Relaxed point defects in La3Al5O12 (Ia-3d)

Each is one defect in a periodic cell, named by the atoms that it adds and removes. Nearby atoms may have rearranged, and its site needn't be the most stable one. Unless it was free, the lattice is the bulk crystal's, which may come from another functional.

Co in place of one Al atom (Al19CoLa12O48, atomic moments summing to 3.8 μB), loosely relaxed in r2SCAN:
80
Lattice="6.2002 6.2002 -6.2002 6.2002 6.2002 6.2002 6.2002 -6.2002 -6.2002" pbc="T T T"
O 11.97 0.553 -10.583
Al 10.853 0.001 -9.301
O 13.669 2.556 -8.877
O 9.731 1.279 -8.748
Al 12.394 3.101 -7.753
O 8.751 3.528 -7.477
O 8.035 -0.424 -6.744
O 6.75 -4.375 -6.627
O 11.844 1.824 -6.628
O 12.962 4.375 -6.638
Al 9.307 -1.551 -6.199
Al 6.221 -0.002 -6.177
La 9.303 1.556 -6.201
La 15.503 4.641 -6.198
Al 9.302 4.651 -6.197
O 6.762 1.826 -5.763
O 8.022 5.777 -5.653
O 14.236 6.623 -5.658
O 10.581 -0.423 -5.646
O 8.739 -2.665 -4.925
O 14.95 2.674 -4.925
O 9.853 3.531 -4.915
La 12.408 3.091 -4.658
La 6.198 -3.104 -4.648
Al 6.194 3.099 -4.648
O 6.625 -0.555 -4.371
O 12.826 0.554 -4.376
O 12.054 5.609 -4.41
O 8.878 1.272 -3.657
O 15.931 4.922 -3.653
O 9.645 7.504 -3.697
O 4.919 2.545 -3.524
O 7.468 3.645 -3.524
O 13.68 8.748 -3.527
Al 9.282 -3.079 -3.1
La 4.643 0.002 -3.099
Al 7.754 -0.001 -3.102
La 10.858 -0.001 -3.104
Al 9.282 3.079 -3.104
La 7.726 6.201 -3.1
Co 10.851 6.2 -3.102
La 13.967 6.201 -3.1
O 4.919 -2.543 -2.676
O 11.118 2.557 -2.676
O 13.678 3.653 -2.676
O 8.878 -1.273 -2.545
O 2.674 1.276 -2.548
O 9.646 4.895 -2.506
O 6.627 0.555 -1.832
O 5.77 5.647 -1.82
O 12.053 6.791 -1.792
Al 12.4 3.105 -1.552
La 6.199 3.102 -1.549
La 12.407 9.307 -1.547
O 8.741 2.663 -1.278
O 3.658 3.528 -1.279
O 9.851 8.868 -1.288
O 10.58 0.422 -0.557
O 4.383 -0.424 -0.543
O 8.023 6.624 -0.549
O 11.851 4.386 -0.43
Al 6.222 0.002 -0.026
La 3.098 1.561 -0.014
Al 9.308 1.55 -0.003
La 9.294 4.639 0.011
Al 6.201 6.201 0.001
Al 9.302 7.751 -0.004
O 5.652 1.814 0.429
O 6.751 4.375 0.425
O 11.844 10.576 0.426
O 10.582 6.624 0.542
O 9.859 2.672 1.276
Al 6.201 3.096 1.55
O 8.875 4.925 2.547
O 4.918 3.643 2.673
Al 9.301 3.102 3.099
Al 7.75 6.201 3.099
Al 9.3 9.299 3.1
O 6.626 5.647 4.375
Al 6.2 6.199 6.197

Co in place of one Al atom (Al19CoLa12O48, charge +2, atomic moments summing to 3.9 μB), loosely relaxed in r2SCAN:
80
Lattice="6.2002 6.2002 -6.2002 6.2002 6.2002 6.2002 6.2002 -6.2002 -6.2002" pbc="T T T"
O 11.983 0.555 -10.572
Al 10.852 0 -9.301
Al 9.3 3.097 -9.297
O 13.686 2.553 -8.884
O 9.719 1.271 -8.748
Al 12.402 3.101 -7.755
O 8.754 3.531 -7.476
O 8.018 -0.417 -6.751
O 6.745 -4.376 -6.632
O 11.856 1.817 -6.632
O 12.946 4.382 -6.624
Al 6.2 -6.196 -6.197
Al 9.3 -1.546 -6.2
La 9.305 1.555 -6.213
La 15.503 4.646 -6.19
Al 9.306 4.654 -6.192
Al 6.217 -0.015 -6.144
O 6.747 1.819 -5.779
O 10.579 -0.419 -5.653
O 14.217 6.618 -5.652
O 8.03 5.788 -5.639
O 8.754 -2.679 -4.921
O 14.955 2.67 -4.927
O 9.856 3.522 -4.916
La 6.194 -3.111 -4.657
La 12.419 3.066 -4.658
Al 6.202 3.1 -4.647
O 6.626 -0.563 -4.366
O 12.827 0.551 -4.381
O 11.978 5.644 -4.397
O 8.878 1.266 -3.663
O 15.919 4.93 -3.654
O 9.723 7.495 -3.655
O 4.922 2.553 -3.52
O 7.486 3.648 -3.518
O 13.672 8.74 -3.515
Al 9.284 -3.04 -3.087
La 4.647 -0.001 -3.101
Al 7.753 -0.001 -3.102
La 10.856 0.001 -3.102
Al 9.284 3.04 -3.116
Al 15.501 3.103 -3.105
La 7.731 6.201 -3.1
Co 10.85 6.2 -3.101
La 13.969 6.199 -3.101
O 4.922 -2.553 -2.681
O 11.117 2.551 -2.685
O 13.673 3.66 -2.687
O 8.879 -1.266 -2.539
O 2.677 1.279 -2.55
O 9.723 4.906 -2.545
O 6.627 0.562 -1.836
O 5.783 5.645 -1.83
O 11.978 6.756 -1.804
Al 12.394 3.108 -1.555
La 6.195 3.109 -1.546
La 12.419 9.334 -1.545
O 8.754 2.679 -1.281
O 3.646 3.531 -1.283
O 9.855 8.878 -1.287
O 8.031 6.613 -0.563
O 4.383 -0.416 -0.549
O 10.579 0.419 -0.549
O 11.846 4.386 -0.424
Al 6.216 0.014 -0.057
Al 9.3 1.546 -0.002
La 3.083 1.557 -0.037
La 9.283 4.644 0.036
Al 6.201 6.196 -0.005
Al 9.307 7.747 -0.01
O 5.646 1.814 0.422
O 6.746 4.376 0.43
O 11.857 10.583 0.43
O 10.584 6.617 0.548
O 9.846 2.669 1.281
Al 6.194 3.091 1.553
O 8.877 4.921 2.548
O 4.917 3.65 2.682
Al 7.752 6.201 3.099
O 6.627 5.65 4.379

Co in place of one Al atom (Al19CoLa12O48, charge +4, atomic moments summing to 1.9 μB), loosely relaxed in r2SCAN:
80
Lattice="6.2002 6.2002 -6.2002 6.2002 6.2002 6.2002 6.2002 -6.2002 -6.2002" pbc="T T T"
O 11.983 0.533 -10.628
Al 10.828 -0.026 -9.302
O 13.679 2.542 -8.874
O 9.736 1.278 -8.769
Al 12.4 3.094 -7.745
O 8.729 3.52 -7.491
O 8.021 -0.407 -6.753
O 6.731 -4.428 -6.619
O 11.854 1.818 -6.61
O 12.946 4.382 -6.621
Al 9.294 -1.543 -6.203
Al 6.202 0 -6.202
La 9.296 1.554 -6.207
Al 9.305 4.631 -6.229
La 15.455 4.621 -6.213
O 6.733 1.841 -5.781
O 10.579 -0.416 -5.654
O 7.976 5.787 -5.667
O 14.246 6.616 -5.667
O 8.74 -2.672 -4.926
O 14.947 2.669 -4.926
O 9.838 3.538 -4.926
La 12.402 3.103 -4.654
La 6.212 -3.057 -4.621
Al 6.231 3.098 -4.629
O 6.621 -0.548 -4.38
O 12.823 0.535 -4.357
O 11.992 5.65 -4.382
O 8.876 1.275 -3.66
O 15.917 4.911 -3.674
O 9.727 7.475 -3.664
O 4.924 2.571 -3.537
O 7.493 3.672 -3.518
O 13.681 8.747 -3.533
La 4.653 0.003 -3.099
Al 7.747 0.001 -3.096
La 10.825 -0.014 -3.144
Al 3.101 3.101 -3.102
Al 9.302 3.1 -3.103
La 7.781 6.21 -3.055
Al 10.857 6.199 -3.107
La 13.951 6.2 -3.102
O 4.922 -2.545 -2.671
O 11.112 2.529 -2.687
O 13.679 3.631 -2.666
O 8.877 -1.275 -2.54
O 2.688 1.29 -2.531
O 9.73 4.923 -2.544
O 6.611 0.551 -1.821
O 5.779 5.668 -1.846
O 11.982 6.748 -1.823
La 6.208 3.102 -1.55
Al 12.373 3.103 -1.574
La 12.391 9.256 -1.581
O 8.769 2.66 -1.279
O 3.659 3.532 -1.279
O 9.862 8.872 -1.277
O 4.357 -0.415 -0.537
O 10.628 0.413 -0.536
O 8.022 6.617 -0.548
O 11.869 4.359 -0.42
Co 0.002 0 -0.002
Al 6.201 0 -0.002
La 3.148 1.583 0.008
Al 9.299 1.569 0.026
La 9.301 4.645 -0.001
Al 6.2 6.201 -0.001
Al 9.309 7.742 0
O 5.657 1.819 0.416
O 6.747 4.385 0.406
O 11.873 10.629 0.416
O 10.582 6.606 0.55
O 9.875 2.682 1.286
Al 6.203 3.107 1.541
O 8.868 4.925 2.564
O 4.924 3.658 2.671
Al 3.101 3.1 3.098
Al 9.302 3.101 3.097
Al 7.775 6.228 3.097
O 6.623 5.668 4.425

Co in place of one Al atom (Al19CoLa12O48, charge -2, atomic moments summing to 2 μB), relaxed in r2SCAN:
80
Lattice="6.2002 6.2002 -6.2002 6.2002 6.2002 6.2002 6.2002 -6.2002 -6.2002" pbc="T T T"
O 11.979 0.535 -10.584
Al 9.293 -3.102 -9.294
Al 10.851 -0.003 -9.301
O 13.647 2.581 -8.873
O 9.717 1.275 -8.764
Al 12.381 3.097 -7.76
O 8.752 3.521 -7.477
O 8.06 -0.426 -6.721
O 12.988 4.367 -6.697
O 6.75 -4.38 -6.627
O 11.837 1.837 -6.62
Al 9.326 -1.538 -6.203
Al 6.243 0.025 -6.171
La 9.299 1.55 -6.221
Al 9.305 4.649 -6.199
La 15.489 4.645 -6.184
Al 6.206 6.188 -6.2
Al 12.434 6.175 -6.221
O 6.796 1.836 -5.7
O 8.015 5.756 -5.676
O 14.254 6.621 -5.674
O 10.601 -0.414 -5.649
O 8.712 -2.596 -4.935
O 14.95 2.676 -4.926
O 9.831 3.517 -4.918
La 6.212 -3.125 -4.65
Al 6.18 3.101 -4.636
La 12.359 3.17 -4.649
O 12.134 5.523 -4.512
O 6.623 -0.555 -4.362
O 12.828 0.544 -4.378
O 9.532 7.623 -3.799
O 8.882 1.266 -3.655
O 15.921 4.915 -3.639
O 4.908 2.545 -3.512
O 7.445 3.622 -3.521
O 13.679 8.762 -3.538
Al 9.256 -3.066 -3.127
La 4.639 -0.007 -3.101
Al 7.75 0.004 -3.097
La 10.863 0.003 -3.103
Al 9.27 3.079 -3.073
La 7.849 6.18 -3.112
La 13.854 6.183 -3.096
Co 10.834 6.317 -3.123
O 4.907 -2.553 -2.688
O 11.12 2.521 -2.661
O 13.682 3.629 -2.663
O 2.675 1.272 -2.557
O 8.881 -1.262 -2.544
O 9.578 4.781 -2.417
O 6.619 0.555 -1.832
O 5.784 5.659 -1.822
O 12.151 6.886 -1.679
Al 12.397 3.1 -1.551
La 6.206 3.112 -1.542
La 12.382 9.245 -1.546
O 8.708 2.6 -1.266
O 3.665 3.521 -1.265
O 9.835 8.871 -1.291
O 4.381 -0.438 -0.575
O 10.592 0.411 -0.551
O 8.025 6.636 -0.539
O 11.877 4.383 -0.418
La 9.346 4.652 -0.076
La 3.119 1.548 0.047
Al 9.317 1.537 0.004
Al 6.216 6.211 -0.005
Al 9.304 7.749 -0.001
O 5.665 1.816 0.43
O 6.754 4.377 0.421
O 11.833 10.561 0.422
O 10.587 6.641 0.572
O 9.866 2.678 1.262
Al 6.202 3.105 1.549
O 8.876 4.921 2.555
O 4.918 3.662 2.665
Al 9.291 3.093 3.087
Al 7.751 6.197 3.095
O 6.625 5.653 4.371

Co in place of one Al atom (Al19CoLa12O48, charge -1, atomic moments summing to 2.9 μB), loosely relaxed in r2SCAN:
80
Lattice="6.2002 6.2002 -6.2002 6.2002 6.2002 6.2002 6.2002 -6.2002 -6.2002" pbc="T T T"
O 11.978 0.545 -10.582
Al 9.296 -3.1 -9.295
Al 10.852 0 -9.302
O 13.652 2.568 -8.884
O 9.725 1.28 -8.757
Al 12.386 3.097 -7.762
O 8.749 3.521 -7.477
O 8.05 -0.417 -6.735
O 12.98 4.365 -6.676
O 6.754 -4.376 -6.623
O 11.839 1.832 -6.624
Al 9.316 -1.538 -6.204
Al 6.228 0.021 -6.185
La 9.302 1.553 -6.204
Al 9.3 4.65 -6.203
La 15.502 4.648 -6.195
Al 6.206 6.195 -6.201
Al 12.428 6.18 -6.218
O 6.782 1.835 -5.727
O 8.02 5.766 -5.658
O 14.249 6.619 -5.669
O 10.59 -0.416 -5.644
O 8.722 -2.625 -4.936
O 14.95 2.679 -4.925
O 9.839 3.53 -4.915
La 6.2 -3.105 -4.661
Al 6.186 3.103 -4.641
La 12.388 3.134 -4.648
O 12.111 5.546 -4.475
O 6.621 -0.552 -4.371
O 12.828 0.55 -4.377
O 9.589 7.573 -3.755
O 8.88 1.269 -3.653
O 15.926 4.92 -3.644
O 4.913 2.544 -3.517
O 7.453 3.631 -3.52
O 13.68 8.756 -3.534
Al 9.274 -3.084 -3.122
La 4.633 -0.001 -3.103
Al 7.75 0 -3.101
La 10.867 -0.001 -3.099
Al 9.275 3.083 -3.08
La 7.793 6.196 -3.098
Co 10.851 6.2 -3.1
La 13.907 6.193 -3.105
O 4.912 -2.545 -2.686
O 11.121 2.54 -2.668
O 13.682 3.642 -2.666
O 2.675 1.276 -2.551
O 8.879 -1.27 -2.549
O 9.59 4.826 -2.447
O 6.62 0.552 -1.832
O 5.776 5.657 -1.82
O 12.114 6.856 -1.728
Al 12.402 3.099 -1.55
La 6.203 3.109 -1.548
La 12.382 9.273 -1.547
O 8.722 2.625 -1.266
O 3.663 3.524 -1.269
O 9.837 8.87 -1.288
O 4.381 -0.434 -0.562
O 10.59 0.416 -0.557
O 8.019 6.635 -0.543
O 11.862 4.388 -0.431
Al 9.316 1.538 0.002
La 3.114 1.551 0.031
La 9.315 4.651 -0.033
Al 6.206 6.206 0
Al 9.3 7.751 0.001
O 5.662 1.814 0.428
O 6.753 4.376 0.421
O 11.839 10.57 0.424
O 10.582 6.634 0.559
O 9.862 2.675 1.268
Al 6.201 3.101 1.548
O 8.873 4.923 2.549
O 4.92 3.659 2.665
Al 9.295 3.1 3.093
Al 7.751 6.201 3.099
O 6.629 5.651 4.375

Co in place of one Al atom (Al19CoLa12O48, charge +1, atomic moments summing to 4.7 μB), loosely relaxed in r2SCAN:
80
Lattice="6.2002 6.2002 -6.2002 6.2002 6.2002 6.2002 6.2002 -6.2002 -6.2002" pbc="T T T"
O 11.98 0.558 -10.574
Al 10.853 0.001 -9.301
Al 9.304 3.096 -9.295
O 13.687 2.549 -8.879
O 9.722 1.269 -8.741
Al 12.401 3.1 -7.754
O 8.753 3.53 -7.473
O 8.017 -0.421 -6.752
O 6.748 -4.371 -6.633
O 11.856 1.815 -6.635
O 12.95 4.378 -6.623
Al 6.201 -6.194 -6.199
Al 9.302 -1.546 -6.199
La 9.31 1.552 -6.203
La 15.508 4.649 -6.197
Al 9.308 4.652 -6.192
Al 6.218 -0.011 -6.143
O 6.751 1.823 -5.78
O 10.58 -0.423 -5.651
O 14.216 6.621 -5.651
O 8.033 5.786 -5.638
O 8.75 -2.678 -4.924
O 14.953 2.671 -4.929
O 9.86 3.529 -4.911
La 12.424 3.053 -4.663
La 6.19 -3.106 -4.649
Al 6.201 3.1 -4.648
O 6.626 -0.563 -4.368
O 12.828 0.551 -4.377
O 11.98 5.642 -4.394
O 8.871 1.265 -3.665
O 15.923 4.932 -3.659
O 9.719 7.493 -3.659
O 4.923 2.55 -3.525
O 7.486 3.651 -3.522
O 13.671 8.734 -3.516
Al 9.284 -3.04 -3.09
La 4.643 0 -3.101
Al 7.749 0 -3.102
La 10.845 -0.001 -3.102
Al 9.284 3.039 -3.113
Al 15.503 3.105 -3.108
La 7.713 6.201 -3.102
Co 10.85 6.2 -3.101
La 13.984 6.201 -3.102
O 4.923 -2.549 -2.675
O 11.12 2.553 -2.684
O 13.671 3.666 -2.687
O 8.871 -1.266 -2.537
O 2.673 1.282 -2.549
O 9.719 4.907 -2.543
O 6.626 0.563 -1.836
O 5.78 5.642 -1.829
O 11.98 6.758 -1.809
Al 12.394 3.111 -1.556
La 6.192 3.105 -1.549
La 12.424 9.348 -1.542
O 8.752 2.676 -1.279
O 3.647 3.539 -1.287
O 9.859 8.871 -1.291
O 10.58 0.422 -0.552
O 8.033 6.615 -0.565
O 4.384 -0.42 -0.548
O 11.843 4.39 -0.43
Al 6.217 0.012 -0.06
La 3.082 1.564 -0.052
Al 9.302 1.545 -0.002
Al 6.201 6.194 -0.003
Al 9.308 7.749 -0.009
La 9.281 4.634 0.051
O 5.643 1.81 0.428
O 6.749 4.372 0.432
O 11.855 10.585 0.433
O 10.584 6.62 0.546
O 9.847 2.661 1.285
Al 6.195 3.09 1.554
O 8.873 4.919 2.548
O 4.919 3.647 2.682
Al 7.754 6.201 3.1
O 6.628 5.65 4.376

Co in place of one Al atom (Al19CoLa12O48, charge +3, atomic moments summing to 4.8 μB), loosely relaxed in r2SCAN:
80
Lattice="6.2002 6.2002 -6.2002 6.2002 6.2002 6.2002 6.2002 -6.2002 -6.2002" pbc="T T T"
O 11.573 0.636 -10.749
Al 15.487 3.094 -9.302
Al 10.699 -0.04 -9.217
O 13.663 2.526 -8.911
O 9.65 1.28 -8.725
Al 12.409 3.097 -7.753
O 8.726 3.563 -7.476
O 7.998 -0.43 -6.769
O 6.783 -4.432 -6.644
O 11.841 1.819 -6.649
O 12.988 4.37 -6.625
Al 12.417 0.032 -6.268
Al 9.273 -1.547 -6.23
La 9.265 1.558 -6.231
Al 9.42 4.604 -6.22
La 15.478 4.613 -6.178
Al 12.412 6.19 -6.209
O 6.751 1.805 -5.794
O 10.576 -0.424 -5.712
O 8.116 5.741 -5.624
O 14.227 6.601 -5.626
O 14.951 2.678 -4.955
O 8.743 -2.654 -4.926
O 9.893 3.496 -4.921
La 12.389 3.091 -4.662
La 6.211 -2.989 -4.643
Al 6.241 3.055 -4.644
O 6.633 -0.558 -4.368
O 12.839 0.569 -4.448
O 11.955 5.638 -4.389
O 8.885 1.249 -3.668
O 15.877 4.889 -3.66
O 9.706 7.465 -3.659
O 4.933 2.561 -3.543
O 7.512 3.637 -3.53
O 13.656 8.763 -3.537
La 10.828 -0.081 -3.343
Al 3.08 -3.039 -3.065
La 4.654 0.02 -3.102
Al 7.75 0 -3.073
Al 9.329 3.048 -3.087
La 7.771 6.184 -3.097
Al 10.831 6.181 -3.115
La 13.89 6.158 -3.083
O 4.931 -2.526 -2.656
O 11.122 2.452 -2.652
O 13.664 3.632 -2.678
O 9.697 4.908 -2.555
O 8.904 -1.258 -2.505
O 2.666 1.302 -2.542
O 5.78 5.695 -1.918
O 6.629 0.564 -1.812
O 11.936 6.746 -1.826
La 6.224 3.084 -1.571
Al 12.386 3.087 -1.574
La 12.355 9.205 -1.592
O 3.67 3.529 -1.282
O 9.855 8.885 -1.292
O 8.82 2.59 -1.214
O 4.409 -0.415 -0.561
O 8.03 6.635 -0.626
O 11.849 4.357 -0.442
Co 0.287 -0.114 -0.183
La 3.206 1.587 0.023
La 9.306 4.678 -0.017
Al 12.392 6.196 -0.001
Al 9.307 7.745 -0.027
Al 9.188 1.659 0.241
O 10.772 0.521 0.403
O 5.665 1.828 0.416
O 6.747 4.4 0.377
O 11.938 10.581 0.399
O 10.576 6.624 0.549
O 9.83 2.804 1.376
Al 6.205 3.128 1.52
O 8.874 4.963 2.544
O 4.907 3.654 2.639
Al 7.79 6.266 2.991
Al 9.293 9.293 3.099
O 6.626 5.634 4.267

One interstitial Au atom (Al20AuLa12O48, charge +3), loosely relaxed in r2SCAN:
81
Lattice="6.2002 6.2002 -6.2002 6.2002 6.2002 6.2002 6.2002 -6.2002 -6.2002" pbc="T T T"
O 11.781 0.308 -10.177
O 13.609 2.295 -9.086
Al 10.788 -0.837 -8.947
Au 11.743 1.568 -8.596
O 9.973 0.692 -8.309
O 9.927 -2.409 -7.655
O 8.756 3.547 -7.538
Al 11.63 4.207 -7.467
O 11.445 2.535 -6.858
O 10.61 5.551 -6.774
O 8.001 -0.409 -6.742
O 6.72 -4.356 -6.564
O 13.049 4.58 -6.521
Al 9.332 -1.487 -6.246
Al 9.189 4.625 -6.167
La 15.48 4.655 -6.24
La 9.194 1.561 -6.078
Al 12.528 6.294 -6.049
O 6.735 1.868 -5.773
O 10.648 -0.403 -5.667
O 8.005 5.847 -5.689
O 14.27 6.747 -5.6
O 8.822 -2.684 -5.018
O 14.903 2.585 -4.95
O 9.805 3.556 -4.889
La 6.306 -2.874 -4.673
La 12.424 3.089 -4.684
Al 6.244 3.172 -4.659
O 6.617 -0.484 -4.455
O 12.752 0.573 -4.442
O 12.051 5.671 -4.338
O 15.74 4.788 -3.829
O 9.767 7.447 -3.714
O 8.854 1.244 -3.614
O 4.957 2.722 -3.51
O 7.545 3.617 -3.532
O 13.729 8.766 -3.46
La 4.602 0.309 -3.397
Al 15.374 3.103 -3.157
La 7.837 6.065 -3.164
Al 9.347 9.244 -3.154
Al 7.717 -0.043 -3.121
La 10.801 -0.041 -3.114
Al 9.364 3.075 -3.087
Al 10.902 6.208 -3.097
La 14.015 6.249 -3.08
O 4.781 -2.098 -2.878
O 11.142 2.49 -2.719
O 13.626 3.643 -2.688
O 8.803 -1.367 -2.637
O 2.635 1.368 -2.503
O 9.812 4.908 -2.53
O 6.541 0.454 -1.858
O 12.022 6.815 -1.848
O 5.992 5.254 -1.659
Al 12.371 3.084 -1.564
La 6.431 2.899 -1.517
La 12.354 9.306 -1.529
O 8.861 2.646 -1.259
O 9.781 8.866 -1.343
O 10.621 0.429 -0.505
O 11.837 4.41 -0.49
O 7.931 6.584 -0.538
La 9.372 4.656 -0.08
Al 12.406 6.235 -0.08
Al 9.208 7.746 -0.092
La 3.121 1.58 -0.042
Al 9.405 1.583 0.09
Al 6.306 5.838 0.127
O 10.57 6.685 0.422
O 11.915 10.654 0.423
O 5.604 1.768 0.454
O 6.888 4.19 0.52
O 9.869 2.735 1.384
Al 6.212 3 1.602
O 8.796 5.149 2.407
O 4.937 3.619 2.668
Al 9.158 3.49 2.989
Al 7.692 6.336 3.064
O 6.623 5.693 4.318
Al 6.221 6.213 6.061

One interstitial Au atom (Al20AuLa12O48, charge +1), loosely relaxed in r2SCAN:
81
Lattice="6.2002 6.2002 -6.2002 6.2002 6.2002 6.2002 6.2002 -6.2002 -6.2002" pbc="T T T"
Au 10.84 -0.435 -10.292
O 12.075 1.107 -9.872
O 13.796 2.699 -8.831
O 9.595 1.452 -8.436
Al 11.235 0.903 -8.282
Al 12.479 3.283 -7.815
O 8.69 3.62 -7.441
O 11.831 1.875 -6.89
O 8.01 -0.436 -6.758
O 6.715 -4.437 -6.611
O 12.946 4.44 -6.604
La 15.385 4.565 -6.362
Al 9.329 -1.519 -6.25
Al 9.294 4.695 -6.184
La 9.106 1.623 -6.046
O 6.712 1.812 -5.767
O 10.578 -0.353 -5.674
O 7.974 5.821 -5.659
O 14.231 6.623 -5.681
O 8.809 -2.66 -4.963
O 14.834 2.48 -5.023
O 9.852 3.576 -4.899
La 6.309 -2.989 -4.67
Al 6.18 3.108 -4.663
La 12.387 3.101 -4.67
O 6.652 -0.527 -4.39
O 12.83 0.55 -4.424
O 12.034 5.645 -4.371
O 15.471 4.582 -3.98
O 9.748 7.437 -3.68
O 8.854 1.307 -3.628
O 4.884 2.551 -3.57
O 7.464 3.654 -3.53
O 13.69 8.72 -3.517
La 10.832 -0.015 -3.157
Al 3.072 -3.048 -3.061
La 4.663 0.011 -3.124
Al 7.741 0.033 -3.093
Al 9.32 3.095 -3.061
La 7.821 6.141 -3.09
Al 10.901 6.174 -3.11
La 14.055 6.183 -3.094
O 4.949 -2.473 -2.7
O 11.104 2.486 -2.705
O 13.608 3.519 -2.685
O 8.892 -1.237 -2.597
O 2.664 1.224 -2.554
O 9.783 4.894 -2.532
O 6.606 0.565 -1.832
O 12.018 6.73 -1.839
Al 12.352 3.029 -1.557
La 6.17 3.116 -1.561
O 5.886 5.624 -1.607
La 12.386 9.236 -1.587
O 8.774 2.645 -1.266
O 3.636 3.552 -1.348
O 9.921 8.804 -1.315
O 10.63 0.372 -0.587
O 8.071 6.522 -0.569
O 4.373 -0.394 -0.529
O 11.849 4.342 -0.459
Al 9.335 7.663 -0.06
Al 6.206 0.04 0.024
Al 9.341 1.503 0.013
La 3.109 1.572 -0.025
La 9.36 4.569 0.015
Al 12.392 6.17 -0.041
Al 6.334 6.04 0.117
O 11.927 10.58 0.341
O 5.634 1.821 0.409
O 6.808 4.303 0.489
O 10.614 6.569 0.529
O 9.874 2.61 1.321
Al 6.218 3.038 1.561
O 8.898 4.908 2.506
O 4.931 3.634 2.649
Al 7.774 6.173 3.014
Al 9.194 9.156 3.022
Al 3.153 3.081 3.057
O 6.642 5.599 4.24
Al 6.293 6.137 5.913

One interstitial Au atom (Al20AuLa12O48, charge +2, atomic moments summing to 0.9 μB), loosely relaxed in r2SCAN:
81
Lattice="6.2002 6.2002 -6.2002 6.2002 6.2002 6.2002 6.2002 -6.2002 -6.2002" pbc="T T T"
O 11.953 0.536 -10.593
Al 9.301 -3.063 -9.3
Al 10.872 0.013 -9.29
O 13.994 2.248 -9.345
O 9.769 1.315 -8.754
Au 12.841 2.101 -7.785
O 8.682 3.484 -7.47
Al 11.404 4.095 -7.287
O 8.025 -0.461 -6.77
O 10.465 5.513 -6.801
O 6.74 -4.366 -6.607
O 11.316 2.444 -6.512
O 12.933 4.558 -6.545
Al 9.335 -1.564 -6.27
La 15.485 4.655 -6.246
La 9.156 1.526 -6.093
Al 9.058 4.589 -6.141
O 6.694 1.808 -5.778
O 10.595 -0.423 -5.687
O 7.922 5.809 -5.682
O 14.295 6.687 -5.62
O 8.844 -2.694 -5.014
O 14.94 2.691 -4.952
O 9.691 3.584 -4.84
Al 6.142 3.105 -4.684
La 6.218 -3.082 -4.628
La 12.48 3.099 -4.582
O 6.615 -0.554 -4.413
O 12.786 0.508 -4.446
O 12.064 5.633 -4.364
O 9.887 7.381 -3.795
O 8.842 1.247 -3.611
O 4.881 2.551 -3.564
O 15.945 4.928 -3.646
O 7.418 3.614 -3.542
O 13.687 8.709 -3.535
La 4.59 0.138 -3.293
La 7.817 6.038 -3.281
Al 7.711 -0.052 -3.091
La 10.817 -0.017 -3.104
Al 9.309 3.067 -3.073
Al 10.918 6.147 -3.099
La 14.01 6.209 -3.059
O 4.826 -2.363 -2.757
O 11.146 2.53 -2.685
O 8.846 -1.343 -2.589
O 2.624 1.292 -2.58
O 13.697 3.668 -2.629
O 9.766 4.899 -2.499
O 6.551 0.523 -1.832
O 5.807 5.661 -1.782
O 12.006 6.737 -1.816
La 6.204 3.04 -1.598
La 12.375 9.28 -1.573
Al 12.402 3.099 -1.529
O 8.754 2.669 -1.291
O 3.706 3.498 -1.316
O 9.837 8.848 -1.346
O 10.569 0.426 -0.593
O 7.923 6.7 -0.552
O 11.828 4.372 -0.42
Al 12.338 0.032 -0.025
La 3.088 1.533 -0.043
Al 9.351 1.577 -0.009
La 9.316 4.638 -0.04
Al 12.398 6.167 -0.041
Al 9.303 7.783 -0.033
Al 6.366 0.121 0.105
Al 6.186 5.91 0.089
O 5.646 1.78 0.397
O 6.801 4.26 0.411
O 11.812 10.571 0.384
O 10.539 6.628 0.494
O 9.875 2.716 1.253
Al 6.221 3.018 1.541
O 8.829 4.935 2.506
O 4.966 3.648 2.626
Al 3.239 3.035 2.966
Al 9.249 3.099 3.053
Al 7.712 6.193 3.081
O 6.59 5.659 4.352

One interstitial Au atom (Al20AuLa12O48, charge +4, atomic moments summing to 0.9 μB), loosely relaxed in r2SCAN:
81
Lattice="6.2002 6.2002 -6.2002 6.2002 6.2002 6.2002 6.2002 -6.2002 -6.2002" pbc="T T T"
O 11.781 0.331 -10.12
O 13.569 2.274 -9.001
Al 10.763 -0.88 -8.879
Au 11.738 1.571 -8.561
O 9.982 0.681 -8.284
O 9.922 -2.401 -7.654
O 8.76 3.541 -7.537
Al 11.617 4.241 -7.479
O 11.419 2.557 -6.878
O 10.603 5.557 -6.773
O 7.997 -0.415 -6.741
O 6.726 -4.348 -6.561
O 13.041 4.571 -6.526
Al 9.329 -1.49 -6.235
Al 9.188 4.625 -6.169
La 15.483 4.658 -6.232
La 9.178 1.557 -6.066
Al 12.534 6.294 -6.047
O 6.727 1.872 -5.766
O 10.645 -0.405 -5.66
O 8.004 5.85 -5.688
O 14.275 6.744 -5.612
O 8.821 -2.699 -5.012
O 14.907 2.589 -4.963
O 9.802 3.554 -4.888
La 6.312 -2.855 -4.677
La 12.425 3.084 -4.686
Al 6.235 3.181 -4.655
O 6.618 -0.483 -4.466
O 12.747 0.572 -4.446
O 12.05 5.668 -4.341
O 15.75 4.797 -3.824
O 9.747 7.447 -3.715
O 8.846 1.241 -3.603
O 4.951 2.726 -3.507
O 7.548 3.62 -3.533
O 13.741 8.765 -3.459
La 4.595 0.312 -3.413
Al 15.371 3.102 -3.173
La 7.839 6.039 -3.176
Al 7.709 -0.049 -3.12
La 10.811 -0.033 -3.12
Al 9.363 3.061 -3.089
Al 10.907 6.223 -3.107
La 14.021 6.258 -3.093
O 4.792 -2.097 -2.891
O 8.792 -1.387 -2.658
O 11.14 2.497 -2.721
O 13.623 3.643 -2.696
O 2.63 1.373 -2.513
O 9.803 4.918 -2.537
O 6.534 0.443 -1.858
O 12.025 6.821 -1.859
O 6.001 5.244 -1.653
Al 12.369 3.086 -1.566
La 6.437 2.888 -1.517
La 12.371 9.31 -1.535
O 9.774 8.868 -1.361
O 8.866 2.651 -1.26
O 10.637 0.43 -0.497
O 11.83 4.408 -0.487
O 7.923 6.584 -0.545
La 3.132 1.568 -0.066
La 9.363 4.66 -0.063
Al 12.399 6.241 -0.093
Al 9.204 7.744 -0.106
Al 9.414 1.583 0.087
Al 6.308 5.827 0.134
O 10.568 6.686 0.408
O 11.92 10.668 0.426
O 5.609 1.767 0.46
O 6.895 4.185 0.521
O 9.881 2.726 1.389
Al 6.227 2.997 1.605
O 8.797 5.145 2.404
O 4.952 3.627 2.664
Al 3.2 3.054 3.023
Al 9.164 3.493 2.99
Al 7.693 6.336 3.054
O 6.627 5.691 4.308
Al 6.239 6.213 6.031
